Relaxed structures: I4/mmm Ba2ZrO4(001) on P42/mnm SnO2(100)

5 cells of Ba2ZrO4(001) on 6 of SnO2(100), with [120] along [010]; the film is strained by +2.8% and +1.6% in the plane and −1.2% along its normal. The learned potential PET-MAD placed the film on the substrate, for up to three pairs of terminations. DFT then relaxed up to 6 Å on each side of the interface, with the rest of the substrate held and the rest of the film rigid, and the same atoms of each slab alone.

The interface (30 Ba, 156 O, 48 Sn and 15 Zr atoms), relaxed in r2SCAN+rVV10:
249
Lattice="0 9.5039 0 -9.6145 0 0 0 0 51.84" pbc="T T F"
O -6.41 1.725 6.517
O -3.206 1.725 6.517
O -0.001 1.725 6.517
O -6.41 6.477 6.517
O -3.206 6.477 6.517
O -0.001 6.477 6.517
Sn -8.013 2.321 7.552
Sn -4.808 2.321 7.552
Sn -1.603 2.321 7.552
Sn -8.013 7.073 7.552
Sn -4.808 7.073 7.552
Sn -1.603 7.073 7.552
O -6.41 3.425 8.411
O -3.205 3.425 8.411
O 0 3.425 8.411
O -6.41 8.177 8.411
O -3.205 8.177 8.411
O 0 8.177 8.411
O -8.013 0.973 9.069
O -4.809 0.973 9.069
O -1.604 0.973 9.069
O -8.013 5.725 9.069
O -4.809 5.725 9.069
O -1.604 5.725 9.069
Sn -6.411 0.005 9.953
Sn -3.206 0.005 9.953
Sn -0.001 0.005 9.953
Sn -6.411 4.757 9.953
Sn -3.206 4.757 9.953
Sn -0.001 4.757 9.953
O -8.013 3.822 10.861
O -4.809 3.822 10.861
O -1.604 3.822 10.861
O -8.013 8.574 10.861
O -4.809 8.574 10.861
O -1.604 8.574 10.861
O -6.41 1.451 11.413
O -3.205 1.451 11.413
O 0 1.451 11.413
O -6.41 6.203 11.413
O -3.205 6.203 11.413
O 0 6.203 11.413
Sn -8.012 2.376 12.325
Sn -4.807 2.376 12.325
Sn -1.602 2.376 12.325
Sn -8.012 7.128 12.325
Sn -4.807 7.128 12.325
Sn -1.602 7.128 12.325
O -6.41 3.3 13.249
O -3.205 3.3 13.249
O 0 3.3 13.249
O -6.41 8.052 13.249
O -3.205 8.052 13.249
O 0 8.052 13.249
O -8.012 0.923 13.778
O -4.807 0.923 13.778
O -1.602 0.923 13.778
O -8.012 5.676 13.778
O -4.807 5.676 13.778
O -1.602 5.676 13.778
Sn -6.41 0 14.701
Sn -3.205 0 14.701
Sn 0 0 14.701
Sn -6.41 4.752 14.701
Sn -3.205 4.752 14.701
Sn 0 4.752 14.701
O -8.012 3.828 15.625
O -4.807 3.828 15.625
O -1.602 3.828 15.625
O -8.012 8.58 15.625
O -4.807 8.58 15.625
O -1.602 8.58 15.625
O -6.41 1.452 16.154
O -3.205 1.452 16.154
O 0 1.452 16.154
O -6.41 6.204 16.154
O -3.205 6.204 16.154
O 0 6.204 16.154
Sn -8.012 2.376 17.077
Sn -4.807 2.376 17.077
Sn -1.602 2.376 17.077
Sn -8.012 7.128 17.077
Sn -4.807 7.128 17.077
Sn -1.602 7.128 17.077
O -6.41 3.3 18.001
O -3.205 3.3 18.001
O 0 3.3 18.001
O -6.41 8.052 18.001
O -3.205 8.052 18.001
O 0 8.052 18.001
O -8.012 0.923 18.53
O -4.807 0.923 18.53
O -1.602 0.923 18.53
O -8.012 5.676 18.53
O -4.807 5.676 18.53
O -1.602 5.676 18.53
Sn -6.41 0 19.453
Sn -3.205 0 19.453
Sn 0 0 19.453
Sn -6.41 4.752 19.453
Sn -3.205 4.752 19.453
Sn 0 4.752 19.453
O -8.015 3.83 20.383
O -4.809 3.82 20.379
O -1.599 3.834 20.375
O -8.011 8.583 20.378
O -4.809 8.587 20.391
O -1.604 8.579 20.377
O -9.608 1.443 20.93
O -6.414 1.434 20.933
O -3.209 1.438 20.928
O -6.388 6.202 20.933
O -3.223 6.187 20.945
O -0.009 6.197 20.912
Sn -8.011 2.374 21.841
Sn -4.814 2.363 21.842
Sn -1.598 2.391 21.812
Sn -8.009 7.128 21.809
Sn -1.614 7.119 21.825
Sn -4.808 7.157 21.862
O -6.421 3.348 22.723
O -3.2 3.34 22.713
O -0.009 8.074 22.718
O -9.607 3.331 22.775
O -6.426 8.087 22.787
O -3.193 8.108 22.753
O -1.606 1.044 23.329
O -8.012 5.77 23.31
O -8.004 1.046 23.418
O -4.838 1.044 23.424
O -4.792 5.828 23.444
O -1.61 5.792 23.392
Sn -3.204 0.007 24.227
Sn -9.6 4.738 24.237
Sn -6.389 4.713 24.206
Sn -3.216 4.661 24.231
Sn -0.026 9.45 24.17
Sn -6.435 9.405 24.341
O -4.821 3.88 25.169
O -1.595 4.083 25.283
O -8.111 8.826 25.326
O -4.763 8.791 25.295
O -1.607 8.974 25.341
O -7.97 4.347 25.402
O -3.013 1.565 27.83
Ba -5.553 2.477 27.832
O -4.712 5.462 27.82
O -0.754 6.915 27.843
O -6.566 9.344 27.825
Ba -9.47 0.567 27.91
O -8.836 3.28 27.899
Ba -7.758 6.21 27.894
Ba -3.886 8.171 27.866
Ba -1.813 4.316 27.974
O -6.692 4.356 29.791
Zr -4.763 5.329 29.839
O -5.737 7.233 29.848
Zr -0.917 7.199 29.849
O -8.592 8.176 29.791
O -1.855 9.101 29.76
O -4.751 0.548 29.949
O -7.668 1.497 29.939
Zr -2.833 1.492 29.862
Zr -8.588 3.388 29.905
O -3.823 3.416 29.893
O -2.829 6.266 29.928
Zr -6.67 9.131 29.867
O -0.943 2.439 29.952
O -9.537 5.293 29.978
Ba -9.57 0.531 31.819
Ba -5.705 2.465 31.81
Ba -1.877 4.35 31.813
Ba -7.633 6.278 31.811
Ba -3.801 8.159 31.811
O -2.857 1.466 31.987
O -8.593 3.385 32.015
O -4.819 5.342 31.971
O -0.866 7.264 31.971
O -6.7 9.089 31.981
O -9.566 0.555 34.406
O -5.721 2.456 34.406
O -1.875 4.357 34.406
O -7.643 6.258 34.406
O -3.798 8.158 34.406
Ba -2.835 1.507 34.561
Ba -8.604 3.408 34.561
Ba -4.758 5.308 34.561
Ba -0.912 7.209 34.561
Ba -6.681 9.11 34.561
Zr -9.566 0.557 36.506
O -4.761 0.556 36.504
O -7.642 1.503 36.507
Zr -5.721 2.458 36.506
O -0.916 2.456 36.504
O -3.796 3.404 36.507
O -6.684 4.357 36.504
Zr -1.875 4.359 36.506
O -9.565 5.305 36.507
Zr -7.644 6.26 36.506
O -2.838 6.258 36.504
O -5.719 7.205 36.507
O -8.607 8.159 36.504
Zr -3.798 8.16 36.506
O -1.873 9.106 36.507
Ba -2.835 1.507 38.45
Ba -8.604 3.408 38.45
Ba -4.758 5.309 38.45
Ba -0.912 7.209 38.45
Ba -6.681 9.11 38.45
O -9.566 0.557 38.606
O -5.72 2.458 38.606
O -1.875 4.358 38.606
O -7.643 6.259 38.606
O -3.797 8.16 38.606
O -2.847 1.508 41.018
O -8.616 3.409 41.018
O -4.77 5.31 41.018
O -0.924 7.21 41.018
O -6.693 9.111 41.018
Ba -9.565 0.558 41.18
Ba -5.72 2.458 41.18
Ba -1.874 4.359 41.18
Ba -7.643 6.26 41.18
Ba -3.797 8.161 41.18
O -4.764 0.554 43.15
O -7.651 1.506 43.147
O -0.918 2.454 43.15
O -3.805 3.407 43.147
O -6.687 4.355 43.15
O -9.574 5.307 43.147
O -2.841 6.256 43.15
O -5.728 7.208 43.147
O -8.61 8.157 43.15
O -1.882 9.109 43.147
Zr -2.835 1.51 43.154
Zr -8.604 3.411 43.154
Zr -4.758 5.312 43.154
Zr -0.913 7.213 43.154
Zr -6.681 9.114 43.154
Ba -9.557 0.561 45.044
Ba -5.711 2.462 45.044
Ba -1.865 4.362 45.044
Ba -7.634 6.263 45.044
Ba -3.788 8.164 45.044
O -2.855 1.501 45.195
O -8.624 3.402 45.195
O -4.778 5.303 45.195
O -0.932 7.204 45.195
O -6.701 9.104 45.195

The strained slab of I4/mmm Ba2ZrO4(001) alone (30 Ba, 60 O and 15 Zr atoms), relaxed in r2SCAN+rVV10:
105
Lattice="0 9.5039 0 -9.6145 0 0 0 0 30.72" pbc="T T F"
O -3.087 1.423 6.674
O -8.762 3.369 6.697
O -4.976 5.229 6.686
O -0.834 7.022 6.671
O -6.725 9.02 6.694
Ba -9.448 0.634 6.831
Ba -5.619 2.554 6.811
Ba -1.715 4.45 6.801
Ba -7.608 6.332 6.819
Ba -3.872 8.298 6.818
O -1.883 9.116 8.637
O -7.659 1.511 8.701
Zr -2.832 1.536 8.704
O -0.953 2.448 8.695
Zr -8.594 3.437 8.743
O -3.814 3.416 8.717
Zr -4.752 5.339 8.708
O -2.866 6.274 8.656
Zr -0.916 7.24 8.696
O -8.636 8.177 8.732
Zr -6.682 9.137 8.749
O -4.795 0.547 8.773
O -6.72 4.359 8.774
O -9.584 5.303 8.795
O -5.731 7.22 8.754
Ba -9.575 0.587 10.691
Ba -5.705 2.486 10.687
Ba -1.88 4.389 10.68
Ba -7.638 6.304 10.685
Ba -3.768 8.18 10.685
O -2.882 1.454 10.821
O -8.696 3.311 10.845
O -4.781 5.277 10.833
O -1.012 7.203 10.822
O -6.777 9.078 10.851
O -9.581 0.565 13.263
O -5.735 2.466 13.263
O -1.889 4.367 13.263
O -7.658 6.267 13.263
O -3.812 8.168 13.263
Ba -2.849 1.517 13.418
Ba -8.618 3.417 13.418
Ba -4.772 5.318 13.418
Ba -0.926 7.219 13.418
Ba -6.695 9.12 13.418
Zr -9.581 0.567 15.363
O -4.776 0.565 15.361
O -7.657 1.513 15.364
Zr -5.735 2.468 15.363
O -0.93 2.466 15.361
O -3.811 3.414 15.364
O -6.699 4.367 15.361
Zr -1.889 4.369 15.363
O -9.58 5.314 15.364
Zr -7.658 6.269 15.363
O -2.853 6.268 15.361
O -5.734 7.215 15.364
O -8.622 8.168 15.361
Zr -3.812 8.17 15.363
O -1.888 9.116 15.364
Ba -2.849 1.517 17.307
Ba -8.618 3.418 17.307
Ba -4.772 5.318 17.307
Ba -0.926 7.219 17.307
Ba -6.695 9.12 17.307
O -9.581 0.567 17.464
O -5.735 2.467 17.464
O -1.889 4.368 17.464
O -7.658 6.269 17.464
O -3.812 8.17 17.464
O -2.862 1.518 19.875
O -8.63 3.419 19.875
O -4.785 5.319 19.875
O -0.939 7.22 19.875
O -6.707 9.121 19.875
Ba -9.58 0.567 20.037
Ba -5.734 2.468 20.037
Ba -1.888 4.369 20.037
Ba -7.657 6.27 20.037
Ba -3.811 8.171 20.037
O -4.779 0.564 22.007
O -7.665 1.516 22.004
Zr -2.85 1.52 22.011
O -0.933 2.464 22.007
Zr -8.619 3.421 22.011
O -3.819 3.416 22.004
O -6.701 4.365 22.007
O -9.588 5.317 22.004
Zr -4.773 5.322 22.011
O -2.856 6.266 22.007
O -5.742 7.218 22.004
Zr -0.927 7.223 22.011
O -8.624 8.167 22.007
Zr -6.696 9.123 22.011
O -1.897 9.119 22.004
Ba -9.571 0.571 23.901
Ba -5.725 2.471 23.901
Ba -1.88 4.372 23.901
Ba -7.648 6.273 23.901
Ba -3.803 8.174 23.901
O -2.87 1.511 24.052
O -8.639 3.412 24.052
O -4.793 5.313 24.052
O -0.947 7.213 24.052
O -6.716 9.114 24.052
